Relaxed structures from a DFT study of Cl on P's site in GaP (F-43m)

They can include metastable forms and reference structures, such as a clean host or a free molecule. Learned potentials proposed many of the starting structures, and made any amorphous part.

The perfect supercell (128 Ga and 128 P atoms), relaxed in HSE06:
256
Lattice="-10.9302 10.9302 10.9302 10.9302 -10.9302 10.9302 10.9302 10.9302 -10.9302" pbc="T T T"
Ga 10.93 8.198 -8.197
Ga 8.197 10.93 -8.197
P 6.831 6.831 -6.831
P 12.296 6.831 -6.831
P 9.563 9.564 -6.831
P 6.831 12.297 -6.831
Ga 5.465 5.465 -5.465
Ga 10.93 5.465 -5.465
Ga 8.197 8.198 -5.465
Ga 5.465 10.93 -5.465
P 6.831 4.099 -4.099
P 12.296 4.099 -4.099
P 4.098 6.831 -4.099
P 9.563 6.831 -4.099
P 6.831 9.564 -4.099
P 4.098 12.297 -4.099
Ga 5.465 2.733 -2.732
Ga 10.93 2.733 -2.732
Ga 16.395 2.733 -2.732
Ga 2.732 5.465 -2.732
Ga 8.197 5.465 -2.732
Ga 13.662 5.465 -2.732
Ga 5.465 8.198 -2.732
Ga 10.93 8.198 -2.732
Ga 2.732 10.93 -2.732
Ga 8.197 10.93 -2.732
Ga 5.465 13.663 -2.732
Ga 2.732 16.395 -2.732
P 1.366 1.366 -1.366
P 6.831 1.366 -1.366
P 12.296 1.366 -1.366
P 17.761 1.366 -1.366
P 4.098 4.099 -1.366
P 9.563 4.099 -1.366
P 15.028 4.099 -1.366
P 1.366 6.831 -1.366
P 6.831 6.831 -1.366
P 12.296 6.831 -1.366
P 4.098 9.564 -1.366
P 9.563 9.564 -1.366
P 1.366 12.297 -1.366
P 6.831 12.297 -1.366
P 4.098 15.029 -1.366
P 1.366 17.762 -1.366
Ga -0.001 0 0
Ga 5.465 0 0
Ga 10.93 0 0
Ga 16.395 0 0
Ga 2.732 2.733 0
Ga 8.197 2.733 0
Ga 13.662 2.733 0
Ga -0.001 5.465 0
Ga 5.465 5.465 0
Ga 10.93 5.465 0
Ga 2.732 8.198 0
Ga 8.197 8.198 0
Ga -0.001 10.93 0
Ga 5.465 10.93 0
Ga 2.732 13.663 0
Ga -0.001 16.395 0
P 1.366 -1.366 1.367
P 6.831 -1.366 1.367
P 12.296 -1.366 1.367
P 17.761 -1.366 1.367
P -1.367 1.366 1.366
P 4.098 1.366 1.367
P 9.563 1.366 1.367
P 15.028 1.366 1.367
P 1.366 4.099 1.366
P 6.831 4.099 1.367
P 12.296 4.099 1.366
P -1.367 6.831 1.366
P 4.098 6.831 1.367
P 9.563 6.831 1.367
P 1.366 9.564 1.367
P 6.831 9.564 1.366
P -1.367 12.297 1.367
P 4.098 12.297 1.367
P 1.366 15.029 1.367
P -1.367 17.762 1.367
Ga 5.465 -2.733 2.733
Ga 10.93 -2.733 2.733
Ga 16.395 -2.733 2.733
Ga 2.732 0 2.733
Ga 8.197 0 2.733
Ga 13.662 0 2.733
Ga -0.001 2.733 2.733
Ga 5.465 2.733 2.733
Ga 10.93 2.733 2.733
Ga 16.395 2.733 2.733
Ga -2.733 5.465 2.733
Ga 2.732 5.465 2.733
Ga 8.197 5.465 2.733
Ga 13.662 5.465 2.733
Ga -0.001 8.198 2.733
Ga 5.465 8.198 2.733
Ga 10.93 8.198 2.733
Ga -2.733 10.93 2.733
Ga 2.732 10.93 2.733
Ga 8.197 10.93 2.733
Ga -0.001 13.663 2.733
Ga 5.465 13.663 2.733
Ga -2.733 16.395 2.733
Ga 2.732 16.395 2.733
P 6.831 -4.099 4.099
P 12.296 -4.099 4.099
P 4.098 -1.366 4.099
P 9.563 -1.366 4.099
P 15.028 -1.366 4.099
P 1.366 1.366 4.099
P 6.831 1.366 4.099
P 12.296 1.366 4.099
P -1.367 4.099 4.099
P 4.098 4.099 4.099
P 9.563 4.099 4.099
P 15.028 4.099 4.099
P -4.099 6.831 4.099
P 1.366 6.831 4.099
P 6.831 6.831 4.099
P 12.296 6.831 4.099
P -1.367 9.564 4.099
P 4.098 9.564 4.099
P 9.563 9.564 4.099
P -4.099 12.297 4.099
P 1.366 12.297 4.099
P 6.831 12.297 4.099
P -1.367 15.029 4.099
P 4.098 15.029 4.099
Ga 5.465 -5.465 5.465
Ga 10.93 -5.465 5.465
Ga 2.732 -2.733 5.465
Ga 8.197 -2.733 5.465
Ga 13.662 -2.733 5.465
Ga -0.001 0 5.465
Ga 5.464 0 5.465
Ga 10.93 0 5.465
Ga -2.733 2.733 5.465
Ga 2.732 2.733 5.465
Ga 8.197 2.733 5.465
Ga 13.662 2.733 5.465
Ga -5.466 5.465 5.465
Ga -0.001 5.465 5.465
Ga 5.465 5.465 5.465
Ga 10.93 5.465 5.465
Ga -2.733 8.198 5.465
Ga 2.732 8.198 5.465
Ga 8.197 8.198 5.465
Ga -5.466 10.93 5.465
Ga -0.001 10.93 5.465
Ga 5.465 10.93 5.465
Ga -2.733 13.663 5.465
Ga 2.732 13.663 5.465
P 6.831 -6.831 6.832
P 12.296 -6.831 6.832
P 4.098 -4.099 6.832
P 9.563 -4.099 6.832
P 1.366 -1.366 6.832
P 6.831 -1.366 6.832
P 12.296 -1.366 6.832
P -1.367 1.366 6.832
P 4.098 1.366 6.832
P 9.563 1.366 6.832
P -4.099 4.099 6.832
P 1.366 4.099 6.832
P 6.831 4.099 6.832
P 12.296 4.099 6.832
P -6.832 6.831 6.832
P -1.367 6.831 6.832
P 4.098 6.831 6.832
P 9.563 6.831 6.832
P -4.099 9.564 6.832
P 1.366 9.564 6.832
P 6.831 9.564 6.832
P -6.832 12.296 6.832
P -1.367 12.297 6.832
P 4.098 12.297 6.832
Ga 10.93 -8.198 8.198
Ga 8.197 -5.465 8.198
Ga 5.464 -2.733 8.198
Ga 10.93 -2.733 8.198
Ga 2.732 0 8.198
Ga 8.197 0 8.198
Ga -0.001 2.733 8.198
Ga 5.465 2.733 8.198
Ga 10.93 2.733 8.198
Ga -2.733 5.465 8.198
Ga 2.732 5.465 8.198
Ga 8.197 5.465 8.198
Ga -5.466 8.198 8.198
Ga -0.001 8.198 8.198
Ga 5.465 8.198 8.198
Ga 10.93 8.198 8.198
Ga -8.198 10.93 8.198
Ga -2.733 10.93 8.198
Ga 2.732 10.93 8.198
Ga 8.197 10.93 8.198
P 9.563 -6.831 9.564
P 6.831 -4.099 9.564
P 4.098 -1.366 9.564
P 9.563 -1.366 9.564
P 1.366 1.366 9.564
P 6.831 1.366 9.564
P -1.367 4.099 9.564
P 4.098 4.099 9.564
P 9.563 4.099 9.564
P -4.099 6.831 9.564
P 1.366 6.831 9.564
P 6.831 6.831 9.564
P -6.832 9.564 9.564
P -1.367 9.564 9.564
P 4.098 9.564 9.564
P 9.563 9.564 9.564
Ga 8.197 -8.198 10.93
Ga 5.465 -5.465 10.93
Ga 2.732 -2.733 10.93
Ga 8.197 -2.733 10.93
Ga -0.001 0 10.93
Ga 5.465 0 10.93
Ga -2.733 2.733 10.93
Ga 2.732 2.733 10.93
Ga 8.197 2.733 10.931
Ga -5.466 5.465 10.93
Ga -0.001 5.465 10.93
Ga 5.465 5.465 10.931
Ga -8.198 8.198 10.93
Ga -2.733 8.198 10.93
Ga 2.732 8.198 10.931
Ga 8.197 8.198 10.931
P 6.831 -6.831 12.297
P 4.098 -4.099 12.297
P 1.366 -1.366 12.297
P 6.831 -1.366 12.297
P -1.367 1.366 12.297
P 4.098 1.366 12.297
P -4.099 4.099 12.297
P 1.366 4.099 12.297
P 6.831 4.099 12.297
P -6.832 6.831 12.297
P -1.367 6.831 12.297
P 4.098 6.831 12.297
Ga 5.465 -2.733 13.663
Ga 2.732 0 13.663
Ga -0.001 2.733 13.663
Ga 5.465 2.733 13.663
Ga -2.733 5.465 13.663
Ga 2.732 5.465 13.663
P 4.098 -1.366 15.029
P 1.366 1.366 15.029
P -1.367 4.099 15.029
P 4.098 4.099 15.029
Ga 2.732 -2.733 16.396
Ga -0.001 0 16.396
Ga -2.733 2.733 16.396
Ga 2.732 2.733 16.396
P 1.366 -1.366 17.762
P -1.367 1.366 17.762

A periodic cell (1 Cl, 128 Ga and 127 P atoms, charge +2), relaxed in HSE06:
256
Lattice="-10.9302 10.9302 10.9302 10.9302 -10.9302 10.9302 10.9302 10.9302 -10.9302" pbc="T T T"
Ga 10.935 8.236 -8.203
P 6.827 6.834 -6.829
P 12.27 6.852 -6.81
P 9.561 9.568 -6.829
P 6.831 12.297 -6.832
Ga 8.198 8.197 -5.465
Ga 5.47 10.924 -5.472
Ga 10.935 5.459 -5.427
P 6.824 4.103 -4.092
P 12.296 4.099 -4.077
P 4.097 6.83 -4.099
P 9.561 6.834 -4.094
P 6.833 9.562 -4.1
Ga 5.49 13.649 -2.757
Ga 5.459 2.73 -2.727
Ga 10.923 2.726 -2.715
Ga 16.395 2.735 -2.726
Ga 2.733 5.461 -2.734
Ga 8.197 5.462 -2.726
Ga 13.669 5.472 -2.715
Ga 5.47 8.19 -2.738
Ga 10.932 8.198 -2.726
Ga 8.204 10.925 -2.738
P 1.366 1.371 -1.368
P 6.831 1.367 -1.365
P 12.296 1.364 -1.361
P 17.761 1.367 -1.365
P 4.098 4.099 -1.365
P 9.562 4.099 -1.361
P 15.03 4.099 -1.361
P 6.831 6.83 -1.365
P 12.296 6.833 -1.361
P 4.1 9.558 -1.368
P 9.564 9.564 -1.365
P 6.837 12.295 -1.368
P 4.119 15.055 -1.387
P 1.392 17.782 -1.387
Ga 2.918 13.476 -0.185
Ga 5.465 0.007 0.003
Ga 10.929 -0.002 0.004
Ga 16.39 0.005 -0.003
Ga 2.732 2.736 0.001
Ga 8.196 2.732 0.004
Ga 13.662 2.733 0.004
Ga 0 5.462 0.001
Ga 5.466 5.461 -0.001
Ga 10.93 5.464 0.004
Ga 2.739 8.181 -0.006
Ga 8.202 8.192 -0.003
Ga 0.005 10.893 0.006
Ga 5.49 10.905 -0.013
P 6.838 -1.36 1.362
P 12.296 -1.366 1.367
P 17.754 -1.36 1.371
P 1.366 -1.345 1.367
P -1.369 1.371 1.367
P 4.1 1.371 1.366
P 9.564 1.367 1.366
P 15.028 1.367 1.367
P 1.366 4.099 1.367
P 6.831 4.099 1.367
P 12.296 4.099 1.367
P 4.1 6.827 1.367
P 9.564 6.831 1.367
P 1.366 9.542 1.367
P 6.838 9.557 1.371
P 4.119 12.275 1.392
Cl 1.366 15.029 1.368
P -1.388 17.783 1.393
Ga 5.49 -2.707 2.747
Ga 10.934 -2.731 2.734
Ga 16.388 -2.732 2.73
Ga 2.739 0.017 2.74
Ga 8.202 0.005 2.736
Ga 13.663 -0.002 2.729
Ga 19.127 0.007 2.73
Ga 0 2.736 2.732
Ga 5.466 2.736 2.734
Ga 10.93 2.733 2.73
Ga 16.396 2.732 2.729
Ga -2.735 5.461 2.734
Ga 2.731 5.462 2.732
Ga 8.196 5.466 2.729
Ga 13.662 5.464 2.73
Ga -0.007 8.181 2.74
Ga 5.465 8.191 2.73
Ga 10.929 8.199 2.729
Ga 2.726 10.892 2.727
Ga 8.204 10.93 2.73
Ga 5.502 13.668 2.727
Ga -0.186 13.477 2.918
Ga 2.919 16.582 2.92
P 6.837 -4.097 4.101
P 12.296 -4.1 4.099
P 4.1 -1.36 4.101
P 9.564 -1.366 4.098
P 15.028 -1.367 4.098
P 1.365 1.371 4.101
P 6.831 1.367 4.098
P 12.296 1.364 4.094
P -1.366 4.099 4.099
P 4.098 4.099 4.099
P 9.562 4.099 4.094
P 15.03 4.099 4.094
P -4.1 6.83 4.098
P 1.366 6.827 4.101
P 6.831 6.83 4.098
P 12.296 6.833 4.094
P -1.369 9.558 4.101
P 4.101 9.56 4.101
P 9.564 9.564 4.098
P 1.391 12.275 4.12
P 6.835 12.294 4.102
P 4.119 15.003 4.12
P -1.388 15.055 4.12
Ga 13.669 2.726 5.448
Ga 10.923 5.472 5.448
Ga 5.49 -5.451 5.491
Ga 10.934 -5.464 5.467
Ga 16.388 -5.468 5.466
Ga 2.746 -2.707 5.491
Ga 8.204 -2.727 5.471
Ga 13.665 -2.738 5.46
Ga 0.002 0.007 5.466
Ga 5.47 0.007 5.471
Ga 10.932 -0.001 5.459
Ga -2.728 2.73 5.46
Ga 2.733 2.736 5.467
Ga 8.197 2.735 5.459
Ga -0.001 5.461 5.467
Ga 5.459 5.468 5.46
Ga 16.395 5.462 5.459
Ga -2.739 8.19 5.471
Ga 2.729 8.191 5.466
Ga 8.191 8.203 5.458
Ga 13.66 8.198 5.459
Ga -5.473 10.924 5.471
Ga -0.014 10.905 5.491
Ga 5.464 10.931 5.465
Ga -2.758 13.649 5.491
Ga 2.726 13.668 5.503
P 6.838 -6.836 6.839
P 12.296 -6.832 6.832
P 4.1 -4.097 6.838
P 9.564 -4.1 6.832
P 1.361 -1.36 6.838
P 6.833 -1.365 6.834
P 12.292 -1.373 6.825
P -1.366 1.367 6.831
P 4.097 1.367 6.832
P 9.561 1.364 6.827
P 15.03 1.364 6.826
P -4.093 4.103 6.825
P 1.366 4.099 6.832
P 6.824 4.094 6.825
P 12.296 4.099 6.81
P -1.366 6.83 6.832
P 4.097 6.83 6.831
P 9.562 6.833 6.826
P -4.101 9.562 6.834
P 1.37 9.557 6.839
P 6.829 9.566 6.83
P -6.833 12.297 6.832
P -1.369 12.295 6.838
P 4.101 12.294 6.836
Ga 10.929 -8.194 8.196
Ga 8.202 -5.462 8.203
Ga 5.47 -2.727 8.205
Ga 10.932 -2.739 8.198
Ga 2.735 0.005 8.203
Ga 8.198 0 8.199
Ga 13.676 -0.025 8.173
Ga 0.003 2.732 8.196
Ga 5.458 2.735 8.198
Ga 10.935 2.738 8.16
Ga -2.727 5.462 8.198
Ga 2.728 5.466 8.196
Ga 8.172 5.479 8.173
Ga 13.657 5.459 8.16
Ga -5.466 8.197 8.199
Ga -0.004 8.192 8.203
Ga 5.457 8.203 8.192
Ga 10.916 8.223 8.173
Ga -2.739 10.924 8.205
Ga 2.729 10.93 8.205
Ga 8.191 10.938 8.192
P 12.27 1.345 9.543
P 9.542 4.073 9.543
P 9.564 -6.832 9.565
P 6.831 -4.1 9.565
P 12.296 -4.104 9.562
P 4.097 -1.366 9.565
P 9.561 -1.371 9.562
P 1.365 1.367 9.565
P 6.827 1.364 9.562
P -1.362 4.099 9.562
P 4.094 4.099 9.562
P -4.095 6.834 9.562
P 1.366 6.831 9.565
P 6.825 6.833 9.562
P -6.83 9.568 9.562
P -1.366 9.564 9.565
P 4.097 9.564 9.565
P 9.562 9.57 9.562
Ga 10.742 5.652 10.743
Ga 10.923 -10.913 10.924
Ga 8.195 -8.194 10.93
Ga 5.466 -5.464 10.934
Ga 2.733 -2.731 10.934
Ga 8.197 -2.739 10.933
Ga 0.003 -0.002 10.93
Ga 5.458 -0.001 10.933
Ga -2.716 2.726 10.924
Ga 2.729 2.733 10.931
Ga 8.159 2.738 10.936
Ga -5.428 5.459 10.936
Ga 0.003 5.464 10.931
Ga 5.448 5.472 10.924
Ga -8.204 8.236 10.936
Ga -2.726 8.198 10.933
Ga 2.728 8.199 10.93
Ga 8.172 8.223 10.917
P 6.831 -6.831 12.297
P 4.098 -4.1 12.297
P 9.562 -4.104 12.297
P 1.366 -1.366 12.297
P 6.824 -1.373 12.293
P 9.543 1.345 12.271
P -1.362 1.364 12.297
P 4.094 1.364 12.297
P -4.078 4.099 12.297
P 1.366 4.099 12.297
P 6.809 4.099 12.297
P -1.362 6.833 12.297
P 4.094 6.833 12.297
P -6.811 6.852 12.271
Ga 5.459 -2.738 13.666
Ga 2.728 -0.002 13.664
Ga 8.172 -0.025 13.677
Ga 0.003 2.733 13.663
Ga 5.448 2.726 13.67
Ga -2.716 5.472 13.67
Ga 2.729 5.464 13.663
Ga 8.159 5.459 13.658
P 4.097 -1.367 15.029
P 1.366 1.367 15.029
P 6.825 1.364 15.031
P -1.362 4.099 15.031
P 4.094 4.099 15.031
Ga -0.003 0.005 16.391
Ga -2.727 2.735 16.396
Ga 2.728 2.732 16.397
P 4.101 -4.097 17.758
P 1.37 -1.36 17.755
P -1.366 1.367 17.762
Ga 2.729 0.007 19.128

The perfect supercell (128 Ga and 128 P atoms), relaxed in r2SCAN:
256
Lattice="-10.9039 10.9039 10.9039 10.9039 -10.9039 10.9039 10.9039 10.9039 -10.9039" pbc="T T T"
Ga 10.903 8.178 -8.178
Ga 8.177 10.904 -8.178
P 6.814 6.815 -6.815
P 12.266 6.815 -6.815
P 9.54 9.541 -6.815
P 6.814 12.267 -6.815
Ga 5.451 5.452 -5.452
Ga 10.903 5.452 -5.452
Ga 8.177 8.178 -5.452
Ga 5.451 10.904 -5.452
P 6.814 4.089 -4.089
P 12.266 4.089 -4.089
P 4.088 6.815 -4.089
P 9.54 6.815 -4.089
P 6.814 9.541 -4.089
P 4.088 12.267 -4.089
Ga 5.451 2.726 -2.726
Ga 10.903 2.726 -2.726
Ga 16.355 2.726 -2.726
Ga 2.725 5.452 -2.726
Ga 8.177 5.452 -2.726
Ga 13.629 5.452 -2.726
Ga 5.451 8.178 -2.726
Ga 10.903 8.178 -2.726
Ga 2.725 10.904 -2.726
Ga 8.177 10.904 -2.726
Ga 5.451 13.63 -2.726
Ga 2.725 16.356 -2.726
P 1.362 1.363 -1.363
P 6.814 1.363 -1.363
P 12.266 1.363 -1.363
P 17.718 1.363 -1.363
P 4.088 4.089 -1.363
P 9.54 4.089 -1.363
P 14.992 4.089 -1.363
P 1.362 6.815 -1.363
P 6.814 6.815 -1.363
P 12.266 6.815 -1.363
P 4.088 9.541 -1.363
P 9.54 9.541 -1.363
P 1.362 12.267 -1.363
P 6.814 12.267 -1.363
P 4.088 14.993 -1.363
P 1.362 17.719 -1.363
Ga -0.001 0 0
Ga 5.451 0 0
Ga 10.903 0 0
Ga 16.355 0 0
Ga 2.725 2.726 0
Ga 8.177 2.726 0
Ga 13.629 2.726 0
Ga -0.001 5.452 0
Ga 5.451 5.452 0
Ga 10.903 5.452 0
Ga 2.725 8.178 0
Ga 8.177 8.178 0
Ga -0.001 10.904 0
Ga 5.451 10.904 0
Ga 2.725 13.63 0
Ga -0.001 16.356 0
P 1.362 -1.363 1.363
P 6.814 -1.363 1.363
P 12.266 -1.363 1.363
P 17.718 -1.363 1.363
P -1.364 1.363 1.363
P 4.088 1.363 1.363
P 9.54 1.363 1.363
P 14.992 1.363 1.363
P 1.362 4.089 1.363
P 6.814 4.089 1.363
P 12.266 4.089 1.363
P -1.364 6.815 1.363
P 4.088 6.815 1.363
P 9.54 6.815 1.363
P 1.362 9.541 1.363
P 6.814 9.541 1.363
P -1.364 12.267 1.363
P 4.088 12.267 1.363
P 1.362 14.993 1.363
P -1.364 17.719 1.363
Ga 5.451 -2.726 2.726
Ga 10.903 -2.726 2.726
Ga 16.355 -2.726 2.726
Ga 2.725 0 2.726
Ga 8.177 0 2.726
Ga 13.629 0 2.726
Ga -0.001 2.726 2.726
Ga 5.451 2.726 2.726
Ga 10.903 2.726 2.726
Ga 16.355 2.726 2.726
Ga -2.727 5.452 2.726
Ga 2.725 5.452 2.726
Ga 8.177 5.452 2.726
Ga 13.629 5.452 2.726
Ga -0.001 8.178 2.726
Ga 5.451 8.178 2.726
Ga 10.903 8.178 2.726
Ga -2.726 10.904 2.726
Ga 2.725 10.904 2.726
Ga 8.177 10.904 2.726
Ga -0.001 13.63 2.726
Ga 5.451 13.63 2.726
Ga -2.727 16.356 2.726
Ga 2.725 16.356 2.726
P 6.814 -4.089 4.089
P 12.266 -4.089 4.089
P 4.088 -1.363 4.089
P 9.54 -1.363 4.089
P 14.992 -1.363 4.089
P 1.362 1.363 4.089
P 6.814 1.363 4.089
P 12.266 1.363 4.089
P -1.364 4.089 4.089
P 4.088 4.089 4.089
P 9.54 4.089 4.089
P 14.992 4.089 4.089
P -4.09 6.815 4.089
P 1.362 6.815 4.089
P 6.814 6.815 4.089
P 12.266 6.815 4.089
P -1.364 9.541 4.089
P 4.088 9.541 4.089
P 9.54 9.541 4.089
P -4.09 12.267 4.089
P 1.362 12.267 4.089
P 6.814 12.267 4.089
P -1.364 14.993 4.089
P 4.088 14.993 4.089
Ga 5.451 -5.452 5.452
Ga 10.903 -5.452 5.452
Ga 2.725 -2.726 5.452
Ga 8.177 -2.726 5.452
Ga 13.629 -2.726 5.452
Ga -0.001 0 5.452
Ga 5.451 0 5.452
Ga 10.903 0 5.452
Ga -2.727 2.726 5.452
Ga 2.725 2.726 5.452
Ga 8.177 2.726 5.452
Ga 13.629 2.726 5.452
Ga -5.452 5.452 5.452
Ga -0.001 5.452 5.452
Ga 5.451 5.452 5.452
Ga 10.903 5.452 5.452
Ga -2.727 8.178 5.452
Ga 2.725 8.178 5.452
Ga 8.177 8.178 5.452
Ga -5.452 10.904 5.452
Ga -0.001 10.904 5.452
Ga 5.451 10.904 5.452
Ga -2.727 13.63 5.452
Ga 2.725 13.63 5.452
P 6.814 -6.815 6.815
P 12.266 -6.815 6.815
P 4.088 -4.089 6.815
P 9.54 -4.089 6.815
P 1.362 -1.363 6.815
P 6.814 -1.363 6.815
P 12.266 -1.363 6.815
P -1.364 1.363 6.815
P 4.088 1.363 6.815
P 9.54 1.363 6.815
P -4.09 4.089 6.815
P 1.362 4.089 6.815
P 6.814 4.089 6.815
P 12.266 4.089 6.815
P -6.815 6.815 6.815
P -1.364 6.815 6.815
P 4.088 6.815 6.815
P 9.54 6.815 6.815
P -4.09 9.541 6.815
P 1.362 9.541 6.815
P 6.814 9.541 6.815
P -6.815 12.267 6.815
P -1.364 12.267 6.815
P 4.088 12.267 6.815
Ga 10.903 -8.178 8.178
Ga 8.177 -5.452 8.178
Ga 5.451 -2.726 8.178
Ga 10.903 -2.726 8.178
Ga 2.725 0 8.178
Ga 8.177 0 8.178
Ga -0.001 2.726 8.178
Ga 5.451 2.726 8.178
Ga 10.903 2.726 8.178
Ga -2.727 5.452 8.178
Ga 2.725 5.452 8.178
Ga 8.177 5.452 8.178
Ga -5.453 8.178 8.178
Ga -0.001 8.178 8.178
Ga 5.451 8.178 8.178
Ga 10.903 8.178 8.178
Ga -8.178 10.904 8.178
Ga -2.727 10.904 8.178
Ga 2.725 10.904 8.178
Ga 8.177 10.904 8.178
P 9.54 -6.815 9.541
P 6.814 -4.089 9.541
P 4.088 -1.363 9.541
P 9.54 -1.363 9.541
P 1.362 1.363 9.541
P 6.814 1.363 9.541
P -1.364 4.089 9.541
P 4.088 4.089 9.541
P 9.54 4.089 9.541
P -4.09 6.815 9.541
P 1.362 6.815 9.541
P 6.814 6.815 9.541
P -6.816 9.541 9.541
P -1.364 9.541 9.541
P 4.088 9.541 9.541
P 9.54 9.541 9.541
Ga 8.177 -8.178 10.904
Ga 5.451 -5.452 10.904
Ga 2.725 -2.726 10.904
Ga 8.177 -2.726 10.904
Ga -0.001 0 10.904
Ga 5.451 0 10.904
Ga -2.727 2.726 10.904
Ga 2.725 2.726 10.904
Ga 8.177 2.726 10.904
Ga -5.453 5.452 10.904
Ga -0.001 5.452 10.904
Ga 5.451 5.452 10.904
Ga -8.178 8.178 10.904
Ga -2.727 8.178 10.904
Ga 2.725 8.178 10.904
Ga 8.177 8.178 10.904
P 6.814 -6.815 12.267
P 4.088 -4.089 12.267
P 1.362 -1.363 12.267
P 6.814 -1.363 12.267
P -1.364 1.363 12.267
P 4.088 1.363 12.267
P -4.09 4.089 12.267
P 1.362 4.089 12.267
P 6.814 4.089 12.267
P -6.815 6.815 12.267
P -1.364 6.815 12.267
P 4.088 6.815 12.267
Ga 5.451 -2.726 13.63
Ga 2.725 0 13.63
Ga -0.001 2.726 13.63
Ga 5.451 2.726 13.63
Ga -2.727 5.452 13.63
Ga 2.725 5.452 13.63
P 4.088 -1.363 14.993
P 1.362 1.363 14.993
P -1.364 4.089 14.993
P 4.088 4.089 14.993
Ga 2.725 -2.726 16.356
Ga -0.001 0 16.356
Ga -2.727 2.726 16.356
Ga 2.725 2.726 16.356
P 1.362 -1.363 17.719
P -1.364 1.363 17.719
